Relaxed structures from a DFT study of interstitial H near the interface of Si3N4 on the polar faces of Al0.25Ga0.75N

They can include metastable forms and reference structures, such as a clean host or a free molecule. Learned potentials proposed many of the starting structures, and made any amorphous part.

A periodic cell (Al20Ga55H22N146Si50, charge +1), relaxed in r2SCAN:
293
Lattice="11.4786 0 0 -0.4415 11.4701 0 -0.3003 -0.2072 23.7841" pbc="T T T"
H 7.272 10.316 0.017
N 10.198 1.204 0.474
N 0.041 6.635 0.54
N 9.175 4.41 0.678
N 6.992 1.982 0.782
N 3.835 2.719 0.836
N 0.751 3.525 0.84
N 6.093 5.028 0.766
N 2.127 8.9 0.837
N 10.564 9.683 0.816
N 4.305 11.083 0.777
N 1.638 0.42 0.944
N 3.103 5.805 0.946
N 8.305 7.372 0.917
N 5.245 8.043 0.906
N 7.469 10.423 1.002
Ga 8.742 2.5 1.24
Ga 10.141 7.86 1.328
Al 9.25 10.969 1.307
Ga 6.538 0.279 1.421
Ga 3.361 0.896 1.435
Al 0.406 1.681 1.353
Ga 5.691 3.19 1.397
Ga 10.951 4.875 1.399
Ga 7.838 5.574 1.443
Al 4.766 6.27 1.446
Ga 1.793 7.051 1.37
Al 0.842 10.19 1.408
Ga 2.58 4.098 1.457
Ga 6.988 8.633 1.538
Ga 3.904 9.332 1.49
N 9.229 10.936 3.227
N 0.36 1.753 3.271
N 8.793 2.513 3.25
N 10.966 4.843 3.311
N 10.105 7.84 3.289
N 0.863 10.075 3.321
N 6.529 0.205 3.37
N 3.493 0.953 3.384
N 5.664 3.318 3.357
N 2.578 4.053 3.406
N 7.828 5.544 3.366
N 4.828 6.326 3.37
N 1.738 7.11 3.369
N 6.95 8.611 3.448
N 3.9 9.319 3.418
Ga 1.686 0.444 3.914
Ga 10.098 1.239 3.935
Ga 7.001 2.012 3.925
Ga 9.204 4.283 3.947
Al 3.045 5.826 3.917
Ga 10.548 9.647 3.921
Ga 3.905 2.751 3.986
Ga 0.806 3.516 3.962
Al 6.09 5.054 3.969
Ga -0.03 6.606 3.985
Ga 8.335 7.339 3.969
Al 5.218 8.076 4.007
Al 2.14 8.854 3.989
Ga 7.458 10.431 3.961
Ga 4.346 11.141 4.028
N 3.002 5.837 5.847
N 1.697 0.456 5.896
N 10.099 1.22 5.892
N 6.994 1.954 5.901
N 3.899 2.743 5.936
N 0.777 3.537 5.922
N 9.257 4.292 5.901
N 6.111 5.037 5.857
N -0.027 6.55 5.94
N 8.338 7.351 5.909
N 5.193 8.124 5.891
N 2.168 8.847 5.894
N 10.537 9.645 5.877
N 7.425 10.449 5.918
N 4.371 11.125 5.986
Al 6.552 0.21 6.52
Ga 0.383 1.732 6.55
Ga 8.767 2.493 6.51
Ga 5.677 3.254 6.525
Ga 2.571 4.046 6.513
Al 10.985 4.795 6.519
Ga 7.879 5.548 6.491
Ga 4.778 6.312 6.507
Al 1.725 7.089 6.482
Ga 10.116 7.865 6.518
Ga 6.981 8.635 6.492
Al 3.897 9.36 6.515
Ga 0.834 10.136 6.533
Ga 9.213 10.91 6.535
Ga 3.457 0.956 6.559
N 6.541 0.213 8.428
N 10.995 4.779 8.422
N 7.834 5.538 8.433
N 1.733 7.089 8.376
N 6.949 8.612 8.44
N 3.928 9.324 8.414
N 3.427 0.987 8.549
N 0.412 1.69 8.531
N 8.767 2.491 8.458
N 5.639 3.276 8.491
N 2.614 3.998 8.483
N 4.832 6.304 8.471
N 10.111 7.895 8.463
N 0.849 10.178 8.511
N 9.213 10.903 8.493
Ga 9.204 4.297 9.035
Al 6.113 5.024 9.042
Ga -0.032 6.593 9.014
Ga 8.32 7.345 8.998
Al 5.226 8.076 9.014
Al 1.701 0.438 9.139
Ga 10.084 1.221 9.117
Ga 6.992 1.993 9.089
Al 3.908 2.758 9.078
Ga 0.845 3.506 9.123
Ga 3.026 5.809 9.078
Ga 2.157 8.849 9.101
Ga 7.423 10.397 9.066
Ga 4.335 11.118 9.05
Ga 10.563 9.674 9.166
N 6.132 4.992 10.943
N -0.004 6.63 10.942
N 8.349 7.361 10.911
N 5.208 8.075 10.903
N 3.913 2.753 11.002
N 9.204 4.292 10.972
N 2.972 5.833 11.03
N 7.41 10.396 11.023
N 4.293 11.04 11.036
N 1.68 0.436 11.092
N 10.07 1.261 11.079
N 7.055 1.98 11.059
N 0.827 3.48 11.134
N 2.187 8.801 11.073
N 10.572 9.727 11.181
Ga 3.474 0.95 11.492
Ga 10.984 4.859 11.504
Ga 4.788 6.267 11.549
Ga 6.98 8.574 11.53
Ga 6.502 0.182 11.63
Al 8.795 2.548 11.618
Ga 5.694 3.223 11.633
Ga 7.862 5.609 11.576
Ga 10.104 7.881 11.582
Al 3.932 9.247 11.603
Al 0.347 1.698 11.667
Al 1.68 7.066 11.668
Ga 9.133 10.966 11.719
Ga 2.606 4.06 11.774
Ga 0.939 10.089 11.867
H 0.266 1.512 13.246
H 3.765 1.184 13.357
N 8.974 2.965 13.404
N 5.031 6.125 13.446
N 6.995 8.258 13.419
N 6.146 0.216 13.477
N 10.83 5.228 13.457
N 8.093 5.772 13.516
N 1.408 7.169 13.542
N 9.995 7.825 13.481
N 4.072 8.711 13.548
N 2.996 4.287 13.634
H 8.169 9.876 13.638
N 5.512 3.111 13.699
N 8.465 10.862 13.708
Si 9.213 4.599 13.85
N 1.579 9.848 13.811
H 0.031 4.561 13.863
H 6.496 3.164 13.976
Si 8.404 7.415 14.007
Si 5.503 7.634 14.037
H 4.278 9.632 13.969
Si -0.198 6.877 14.112
Si 5.05 1.289 14.249
Si 4.599 4.666 14.189
H 0.495 2.656 14.284
Si 2.396 8.36 14.316
H 9.273 10.809 14.366
Si 7.419 -0.011 14.6
N 0.619 3.436 14.948
Si 8.772 2.374 15.01
Si 2.232 3.933 15.097
Si 0.882 10.602 15.111
N 1.497 0.808 15.387
N 7.467 1.484 15.374
N 10.657 10.638 15.546
N 9.188 4.118 15.551
N 3.389 2.699 15.667
N 5.697 7.692 15.744
N 8.46 7.904 15.698
N 6.538 10.249 15.746
N 4.548 0.405 15.755
N 10.208 1.902 15.857
N 4.726 4.813 15.926
N -0.392 6.803 15.858
N 2.815 8.057 16
Si 10.801 3.47 16.062
Si -0.103 0.778 16.171
Si 2.963 1.171 16.188
H 8.765 4.728 16.244
N 1.981 5.281 16.229
Si 7.028 8.666 16.267
Si 9.785 7.591 16.746
Si 4.379 7.941 16.747
N 1.283 10.016 16.745
Si 4.546 3.321 16.821
Si 5.238 10.867 16.77
H 6.385 1.993 16.883
Si 3.475 5.395 17.045
Si 0.539 5.812 17
Si -0.365 10.177 17.166
N 4.239 9.575 17.401
N -0.363 4.283 17.47
Si 2.51 9.17 17.46
N 5.675 2.319 17.555
H 6.82 6.041 17.676
N 2.532 1.385 17.812
N 10.287 8.908 17.802
N -0.133 0.288 17.886
N 9.398 6.428 17.929
N 4.078 6.701 17.942
N 6.83 0.116 18.034
N 3.496 3.993 18.021
N 7.081 8.792 17.988
H 1.947 0.668 18.216
N 0.615 6.781 18.439
H 8.753 2.158 18.551
Si 7.928 6 18.646
Si 7.362 10.373 18.735
Si 2.662 2.758 18.81
Si 10.077 3.906 18.921
Si 5.909 1.272 19.007
N 9.68 2.223 18.966
N 8.36 4.429 19.183
Si 10.571 6.533 19.215
N 2.108 8.863 19.194
Si 10.367 0.685 19.29
N 8.969 10.683 19.365
Si 10.099 9.305 19.506
Si 6.497 8.138 19.558
Si 4.281 6.288 19.675
N 4.966 -0.055 19.812
N 1.285 3.047 19.829
Si 1.61 7.285 19.806
N 10.937 5.005 19.931
N 3.802 2.317 19.985
N 5.424 4.908 20.008
N 2.567 5.869 20.122
N 7.494 6.872 20.089
N 4.891 7.932 20.118
N 6.397 2.484 20.213
N 9.894 7.775 20.169
N 6.635 9.76 20.171
Si 7.112 4.048 20.289
N 2.134 0.33 20.37
Si 1.714 10.075 20.442
Si 1.127 4.672 20.481
N -0.033 9.893 20.458
Si 4.896 3.377 20.612
Si 3.767 0.753 20.656
Si 4.776 9.745 20.659
Si 1.122 1.606 20.919
N 10.985 0.94 21.005
H -0.392 10.705 20.978
Si 8.69 7.377 21.323
N 0.705 7.377 21.416
H 0.165 8.243 21.375
N 3.133 9.884 21.534
Si 7.257 10.1 21.771
N 8.364 0.29 22.015
N 7.351 4.325 22.026
N 0.774 4.84 22.189
N 9.544 6.035 22.215
N 8.203 8.752 22.172
N 4.071 0.95 22.333
N 4.512 3.654 22.268
N 5.527 10.154 22.26
H 7.562 0.83 22.361
Si 9.804 1.261 22.381
N 1.669 2.308 22.399
N 10.11 3.043 22.376
H 5.479 6.146 22.391
Si -0.166 6.252 22.505
Si 8.959 4.409 22.688
Si 5.769 4.756 22.797
Si 4.047 10.834 22.812
Si 3.425 2.421 22.901
Si 0.37 3.359 22.902
H 1.903 8.673 23.599
H 10.213 9.452 23.576
H 7.947 7.321 23.69
H 4.974 7.895 23.669

A periodic cell (Al20Ga55H22N146Si50, charge +1), relaxed in r2SCAN:
293
Lattice="11.4786 0 0 -0.4415 11.4701 0 -0.3003 -0.2072 23.7841" pbc="T T T"
H 7.274 10.324 0.018
N 10.197 1.201 0.473
N 0.043 6.634 0.538
N 9.174 4.409 0.678
N 6.99 1.983 0.776
N 3.833 2.718 0.834
N 0.75 3.524 0.838
N 6.091 5.029 0.764
N 2.127 8.901 0.836
N 10.564 9.684 0.816
N 4.305 11.082 0.778
N 1.637 0.42 0.937
N 3.102 5.808 0.936
N 8.305 7.374 0.916
N 5.245 8.045 0.905
N 7.469 10.426 1.002
Ga 8.738 2.502 1.244
Ga 10.141 7.862 1.33
Al 9.251 10.969 1.313
Ga 6.538 0.282 1.423
Ga 3.359 0.897 1.438
Al 0.407 1.681 1.355
Ga 5.69 3.191 1.397
Ga 10.951 4.875 1.399
Ga 7.836 5.576 1.443
Al 4.763 6.273 1.446
Ga 1.794 7.052 1.371
Al 0.841 10.191 1.408
Ga 2.581 4.102 1.455
Ga 6.987 8.635 1.539
Ga 3.903 9.332 1.493
N 8.792 2.52 3.249
N 9.23 10.942 3.229
N 0.36 1.759 3.268
N 10.966 4.851 3.309
N 10.105 7.847 3.288
N 0.863 10.081 3.319
N 6.529 0.212 3.369
N 3.492 0.96 3.382
N 5.664 3.326 3.353
N 2.578 4.062 3.401
N 7.827 5.552 3.365
N 4.825 6.333 3.367
N 1.738 7.117 3.367
N 6.95 8.618 3.447
N 3.899 9.325 3.417
Ga 1.686 0.45 3.916
Ga 10.099 1.247 3.937
Ga 6.999 2.019 3.928
Ga 9.204 4.292 3.947
Al 3.044 5.834 3.921
Ga 10.55 9.654 3.925
Ga 3.905 2.76 3.984
Ga 0.807 3.523 3.961
Al 6.089 5.062 3.97
Ga -0.03 6.614 3.987
Ga 8.335 7.348 3.97
Al 5.218 8.082 4.008
Al 2.139 8.861 3.991
Ga 7.457 10.439 3.963
Ga 4.345 11.148 4.029
N 3.002 5.85 5.848
N 1.697 0.467 5.889
N 10.1 1.236 5.892
N 6.99 1.966 5.899
N 3.898 2.758 5.928
N 0.778 3.551 5.918
N 9.256 4.308 5.898
N 6.11 5.05 5.856
N -0.027 6.565 5.939
N 8.34 7.366 5.907
N 5.194 8.135 5.889
N 2.167 8.858 5.895
N 10.54 9.658 5.878
N 7.425 10.462 5.917
N 4.371 11.136 5.981
Al 6.549 0.222 6.521
Ga 0.39 1.746 6.549
Ga 8.763 2.509 6.505
Ga 5.672 3.267 6.528
Ga 2.572 4.058 6.517
Al 10.986 4.809 6.517
Ga 7.877 5.565 6.491
Ga 4.777 6.326 6.512
Al 1.724 7.102 6.487
Ga 10.117 7.879 6.522
Ga 6.98 8.648 6.493
Al 3.897 9.372 6.516
Ga 0.837 10.153 6.541
Ga 9.214 10.924 6.532
Ga 3.457 0.972 6.555
N 6.537 0.226 8.427
N 8.759 2.515 8.45
N 10.996 4.8 8.417
N 7.832 5.564 8.43
N 1.73 7.104 8.38
N 6.95 8.63 8.44
N 3.927 9.336 8.41
N 3.427 1.012 8.523
N 0.425 1.71 8.526
N 5.636 3.293 8.491
N 2.615 4.015 8.482
N 4.832 6.323 8.474
N 10.112 7.918 8.468
N 0.855 10.202 8.521
N 9.216 10.925 8.489
Ga 9.203 4.324 9.023
Al 6.113 5.043 9.044
Ga -0.034 6.611 9.021
Ga 8.321 7.369 9.008
Al 5.227 8.097 9.021
Ga 10.093 1.253 9.087
Ga 6.984 2.007 9.084
Al 3.903 2.768 9.094
Ga 0.846 3.527 9.125
Ga 3.026 5.822 9.082
Ga 2.161 8.864 9.102
Ga 7.425 10.414 9.057
Ga 4.312 11.143 9.051
Al 1.725 0.466 9.16
Ga 10.566 9.699 9.164
N 6.137 5.014 10.941
N 8.355 7.395 10.922
N 5.218 8.095 10.912
N 10.075 1.318 11.037
N 3.907 2.776 11.001
N 9.197 4.328 10.951
N 2.97 5.849 11.034
N -0.012 6.654 10.95
N 7.425 10.418 11.022
N 4.263 11.058 10.998
N 1.702 0.47 11.103
N 7.042 1.987 11.062
N 0.819 3.505 11.133
N 2.186 8.814 11.079
N 10.565 9.769 11.197
Ga 10.969 4.878 11.52
Ga 4.788 6.281 11.548
Ga 6.467 0.174 11.576
Al 0.354 1.719 11.648
Al 8.786 2.594 11.57
Ga 5.678 3.245 11.624
Ga 7.867 5.636 11.578
Ga 10.109 7.915 11.593
Ga 6.989 8.606 11.551
Al 3.938 9.275 11.6
Ga 3.498 0.985 11.686
Al 1.677 7.077 11.669
Ga 9.125 11.043 11.665
Ga 2.602 4.068 11.774
Ga 0.951 10.128 11.834
H 0.22 1.494 13.227
H 3.838 1.169 13.304
N 6.063 -0.024 13.403
N 8.933 2.973 13.379
N 6.993 8.303 13.446
N 10.796 5.217 13.457
N 8.092 5.806 13.502
N 5.009 6.114 13.45
N 1.407 7.15 13.548
N 10.018 7.862 13.504
N 4.075 8.689 13.556
N 5.552 3.153 13.707
N 2.935 4.279 13.653
N 8.963 0.062 13.751
N 1.604 9.819 13.819
H -0.015 4.547 13.868
Si 9.148 4.587 13.934
H 4.277 9.627 13.943
H 6.52 3.384 13.953
Si 8.412 7.446 13.998
Si 5.509 7.618 14.035
Si -0.2 6.85 14.116
Si 4.542 4.66 14.197
H 9.314 11.075 14.185
H 0.42 2.635 14.281
Si 2.416 8.321 14.312
Si 5.507 1.325 14.388
Si 6.917 11.203 14.474
Si 8.774 1.759 14.555
N 0.532 3.36 15.005
N 7.196 1.399 15.11
Si 2.154 3.893 15.111
Si 0.981 10.572 15.128
H 9.977 9.943 15.269
N 1.465 0.765 15.418
N 9.187 4.31 15.6
N 10.716 10.569 15.579
N 3.334 2.716 15.698
N 8.506 7.937 15.707
N 4.614 0.431 15.765
N 10.054 1.809 15.765
N 5.721 7.645 15.75
N 6.589 10.191 15.785
N 4.686 4.821 15.931
N -0.38 6.799 15.871
Si 10.598 3.445 16.024
N 2.829 8.035 16.007
Si -0.138 0.819 16.173
Si 3 1.164 16.166
H 9.022 5.088 16.225
N 1.935 5.245 16.239
Si 7.044 8.608 16.297
Si 4.4 7.905 16.743
Si 4.516 3.331 16.826
Si 9.817 7.582 16.763
N 1.351 10.035 16.778
Si 5.263 10.865 16.779
H 6.395 2.052 16.904
Si 3.431 5.388 17.046
Si 0.492 5.742 17.008
Si -0.249 10.195 17.293
N 4.276 9.55 17.395
N 11.059 4.199 17.463
Si 2.559 9.133 17.477
N 5.672 2.35 17.565
H 6.811 6.046 17.686
N 2.58 1.354 17.803
N 10.328 8.924 17.808
N -0.141 0.32 17.872
N 9.393 6.439 17.944
N 4.055 6.691 17.947
N 6.848 0.124 18.029
N 3.478 3.999 18.043
N 7.095 8.771 18.009
H 2.126 0.591 18.278
N 0.602 6.74 18.443
H 8.721 2.131 18.531
Si 7.92 5.989 18.651
Si 7.361 10.364 18.74
Si 2.662 2.739 18.801
Si 10.053 3.88 18.909
Si 5.903 1.279 19.005
N 9.636 2.198 18.969
N 8.35 4.424 19.191
Si 10.565 6.504 19.233
N 2.108 8.84 19.194
Si 10.345 0.686 19.308
N 8.972 10.671 19.36
Si 10.09 9.289 19.521
Si 6.499 8.125 19.575
Si 4.275 6.271 19.677
N 4.967 -0.066 19.803
N 1.286 3.023 19.825
Si 1.602 7.257 19.801
N 10.924 4.969 19.931
N 3.805 2.302 19.98
N 5.422 4.899 20.01
N 2.563 5.852 20.127
N 7.494 6.859 20.101
N 4.89 7.921 20.12
N 6.395 2.475 20.221
N 9.893 7.762 20.176
N 6.634 9.754 20.175
Si 7.107 4.042 20.294
N 2.138 0.314 20.366
N -0.03 9.894 20.434
Si 1.723 10.057 20.447
Si 1.119 4.648 20.476
Si 4.891 3.37 20.612
Si 3.772 0.742 20.655
Si 4.778 9.736 20.661
Si 1.125 1.595 20.916
N 10.985 0.93 21.002
H -0.385 10.709 20.954
Si 8.687 7.366 21.331
N 0.701 7.365 21.412
H 0.157 8.226 21.372
N 3.136 9.873 21.535
Si 7.256 10.096 21.777
N 8.363 0.285 22.011
N 7.346 4.319 22.03
N 0.77 4.828 22.184
N 9.544 6.026 22.216
N 8.207 8.749 22.169
H 7.558 0.831 22.344
N 4.071 0.942 22.33
N 4.506 3.648 22.266
N 5.527 10.149 22.261
Si 9.8 1.257 22.391
N 1.666 2.296 22.396
N 10.106 3.034 22.375
H 5.473 6.14 22.387
Si -0.165 6.241 22.509
Si 8.955 4.401 22.69
Si 5.763 4.752 22.798
Si 4.049 10.83 22.818
Si 3.423 2.415 22.901
Si 0.368 3.349 22.902
H 1.904 8.674 23.599
H 10.211 9.454 23.576
H 7.946 7.323 23.69
H 4.973 7.896 23.668

A periodic cell (Al20Ga55H22N146Si50, net moment 1 μB), relaxed in r2SCAN:
293
Lattice="11.4786 0 0 -0.4415 11.4701 0 -0.3003 -0.2072 23.7841" pbc="T T T"
H 7.286 10.308 0.013
N 10.198 1.2 0.469
N 0.04 6.631 0.541
N 9.172 4.408 0.678
N 6.991 1.979 0.772
N 3.831 2.715 0.834
N 0.748 3.522 0.839
N 6.091 5.025 0.767
N 2.13 8.895 0.829
N 10.566 9.678 0.811
N 4.303 11.081 0.774
N 1.639 0.415 0.934
N 3.105 5.803 0.935
N 8.305 7.368 0.916
N 5.247 8.04 0.901
N 7.472 10.42 0.999
Ga 8.741 2.496 1.24
Al 0.408 1.676 1.347
Ga 10.141 7.857 1.329
Al 9.254 10.965 1.306
Ga 6.539 0.276 1.415
Ga 3.361 0.893 1.434
Ga 5.69 3.185 1.395
Ga 10.949 4.87 1.399
Ga 7.835 5.57 1.445
Al 4.765 6.267 1.446
Ga 1.796 7.046 1.366
Al 0.845 10.185 1.402
Ga 2.58 4.098 1.455
Ga 6.989 8.63 1.536
Ga 3.906 9.329 1.486
N 8.796 2.509 3.244
N 9.236 10.932 3.222
N 0.365 1.75 3.26
N 10.97 4.838 3.307
N 10.11 7.835 3.286
N 0.871 10.07 3.312
N 6.536 0.202 3.361
N 3.5 0.95 3.376
N 5.67 3.315 3.351
N 2.583 4.051 3.4
N 7.831 5.54 3.364
N 4.832 6.323 3.366
N 1.745 7.105 3.361
N 6.955 8.608 3.442
N 3.907 9.315 3.41
Ga 1.693 0.441 3.909
Ga 10.106 1.236 3.933
Ga 7.005 2.007 3.928
Ga 9.208 4.279 3.948
Al 3.051 5.823 3.921
Ga 10.557 9.643 3.92
Ga 3.911 2.748 3.984
Ga 0.812 3.51 3.961
Al 6.094 5.05 3.971
Ga -0.022 6.6 3.982
Ga 8.337 7.335 3.968
Al 5.225 8.073 4.008
Al 2.149 8.849 3.984
Ga 7.464 10.429 3.96
Ga 4.354 11.138 4.027
N 3.014 5.834 5.845
N 1.711 0.456 5.875
N 10.11 1.219 5.882
N 7 1.949 5.896
N 3.91 2.742 5.926
N 0.789 3.532 5.914
N 9.264 4.288 5.896
N 6.119 5.033 5.856
N -0.012 6.541 5.929
N 8.343 7.346 5.901
N 5.206 8.121 5.887
N 2.185 8.839 5.883
N 10.552 9.638 5.869
N 7.435 10.447 5.91
N 4.384 11.121 5.977
Al 6.563 0.205 6.529
Ga 8.774 2.486 6.512
Ga 5.684 3.248 6.534
Ga 2.583 4.041 6.517
Al 10.995 4.786 6.515
Ga 7.887 5.544 6.495
Ga 4.789 6.312 6.514
Al 1.738 7.085 6.482
Ga 10.126 7.852 6.505
Ga 6.992 8.637 6.498
Al 3.911 9.358 6.519
Ga 0.857 10.138 6.522
Ga 9.225 10.907 6.531
Ga 3.469 0.954 6.559
Ga 0.398 1.725 6.551
N 6.559 0.208 8.43
N 11.006 4.767 8.413
N 7.844 5.534 8.434
N 1.746 7.084 8.374
N 10.122 7.867 8.438
N 6.968 8.617 8.442
N 3.948 9.322 8.41
N 3.447 0.992 8.522
N 0.437 1.683 8.518
N 8.774 2.484 8.451
N 5.649 3.274 8.494
N 2.629 3.996 8.478
N 4.846 6.308 8.474
N 0.892 10.186 8.48
N 9.239 10.897 8.475
Ga 9.215 4.285 9.033
Al 6.122 5.022 9.047
Ga -0.016 6.575 9.005
Ga 8.329 7.346 8.994
Al 5.245 8.085 9.027
Ga 10.106 1.214 9.12
Ga 7.001 1.984 9.102
Al 3.916 2.747 9.099
Ga 0.86 3.495 9.123
Ga 3.041 5.803 9.083
Ga 2.178 8.849 9.101
Ga 10.605 9.657 9.11
Ga 7.457 10.405 9.094
Ga 4.339 11.129 9.07
Al 1.741 0.442 9.154
N 6.143 5 10.944
N 0.013 6.594 10.943
N 8.361 7.366 10.917
N 5.238 8.084 10.915
N 3.915 2.759 11
N 9.207 4.289 10.967
N 2.987 5.83 11.033
N 7.465 10.416 11.046
N 4.292 11.049 11.016
N 1.713 0.445 11.087
N 10.091 1.284 11.051
N 7.053 1.977 11.075
N 0.839 3.477 11.122
N 2.219 8.789 11.074
N 10.67 9.644 11.062
Ga 10.986 4.827 11.512
Ga 10.134 7.869 11.476
Ga 6.508 0.16 11.625
Al 8.805 2.541 11.614
Ga 5.682 3.227 11.63
Ga 7.877 5.606 11.559
Ga 4.803 6.275 11.551
Ga 7.011 8.616 11.551
Al 3.955 9.267 11.596
Ga 3.5 0.963 11.699
Al 0.363 1.687 11.656
Al 1.698 7.06 11.661
Ga 2.614 4.046 11.775
Ga 0.958 10.103 11.823
Ga 9.258 10.944 11.81
H 0.279 1.586 13.239
H 3.764 1.168 13.304
N 8.906 2.969 13.426
N 6.958 8.291 13.446
N 6.056 0.048 13.451
N 10.791 5.225 13.451
N 8.119 5.813 13.483
N 4.997 6.129 13.457
N 1.413 7.158 13.548
N 10.013 7.854 13.492
N 4.054 8.72 13.56
N 5.532 3.184 13.699
N 2.927 4.294 13.657
H 10.201 8.826 13.765
N 1.54 9.828 13.824
H 6.503 3.399 13.949
H -0.026 4.547 13.887
Si 9.144 4.579 13.948
H 4.268 9.659 13.941
N 8.907 0.131 14.001
Si 8.323 7.422 14.024
Si 5.465 7.639 14.046
Si -0.144 6.788 14.146
Si 4.532 4.675 14.203
H 0.412 2.671 14.288
Si 2.389 8.371 14.323
Si 5.486 1.379 14.439
H 9.24 11.072 14.421
Si 6.88 11.284 14.573
Si 8.743 1.783 14.662
N 0.522 3.415 14.998
Si 2.153 3.905 15.116
Si 0.875 10.624 15.113
N 7.119 1.492 15.21
N 1.472 0.826 15.39
N 10.648 10.637 15.545
N 9.201 4.362 15.616
N 3.345 2.737 15.705
N 8.464 7.914 15.701
N 4.58 0.447 15.79
N 10.05 1.875 15.836
N 5.68 7.668 15.761
N 6.517 10.202 15.812
N 4.685 4.838 15.941
N -0.39 6.811 15.874
Si 10.606 3.479 16.047
N 2.797 8.057 16.009
Si -0.157 0.812 16.145
Si 2.972 1.183 16.163
H 9.04 5.148 16.232
N 1.93 5.267 16.242
Si 7.009 8.628 16.3
Si 4.512 3.348 16.842
Si 9.791 7.607 16.763
Si 4.358 7.935 16.759
N 1.278 10.041 16.757
Si 5.209 10.875 16.802
H 6.367 2.057 16.91
Si 0.492 5.758 17.026
Si 3.426 5.402 17.051
Si -0.37 10.208 17.168
N 4.222 9.57 17.42
N 11.066 4.231 17.484
Si 2.491 9.17 17.465
N 5.658 2.364 17.59
H 6.796 6.052 17.691
N 2.542 1.375 17.805
N 10.294 8.925 17.806
N -0.17 0.318 17.872
N 9.38 6.447 17.939
N 6.83 0.13 18.043
N 4.038 6.706 17.955
N 7.078 8.776 18.012
N 3.464 4.016 18.052
H 1.97 0.648 18.207
H 8.754 2.147 18.477
N 0.592 6.758 18.451
Si 7.91 5.999 18.651
Si 7.352 10.372 18.742
Si 2.643 2.751 18.803
Si 10.05 3.894 18.924
Si 5.899 1.288 19.014
N 9.629 2.214 18.994
N 8.341 4.437 19.197
Si 10.55 6.522 19.23
N 2.083 8.856 19.2
Si 10.343 0.691 19.29
N 8.959 10.678 19.372
Si 10.092 9.306 19.511
Si 6.486 8.133 19.577
Si 4.258 6.285 19.678
N 4.956 -0.05 19.812
N 1.268 3.04 19.832
Si 1.589 7.277 19.809
N 10.911 4.992 19.943
N 3.781 2.321 19.992
N 5.409 4.912 20.017
N 2.548 5.868 20.136
N 7.484 6.869 20.103
N 4.878 7.929 20.127
N 6.38 2.487 20.233
N 9.883 7.777 20.176
N 6.62 9.761 20.176
Si 7.096 4.051 20.297
N 2.122 0.326 20.372
Si 1.7 10.072 20.446
Si 1.107 4.664 20.48
N -0.046 9.896 20.467
Si 4.877 3.382 20.614
Si 3.754 0.756 20.653
Si 4.764 9.747 20.659
Si 1.11 1.605 20.916
N 10.972 0.94 21.004
H -0.405 10.712 20.981
Si 8.679 7.379 21.329
N 0.69 7.377 21.424
H 0.15 8.242 21.384
N 3.122 9.882 21.535
Si 7.244 10.104 21.773
N 8.352 0.291 22.017
N 7.34 4.327 22.034
N 0.762 4.837 22.19
N 9.534 6.038 22.222
N 8.191 8.756 22.175
N 4.059 0.948 22.331
N 4.498 3.656 22.272
N 5.516 10.155 22.261
H 7.551 0.834 22.363
Si 9.795 1.261 22.379
N 1.658 2.304 22.398
N 10.1 3.042 22.378
H 5.466 6.146 22.397
Si -0.175 6.249 22.509
Si 8.95 4.409 22.69
Si 5.758 4.755 22.8
Si 4.037 10.834 22.811
Si 3.415 2.42 22.899
Si 0.361 3.356 22.902
H 1.907 8.667 23.591
H 10.214 9.447 23.571
H 7.947 7.315 23.689
H 4.976 7.889 23.664
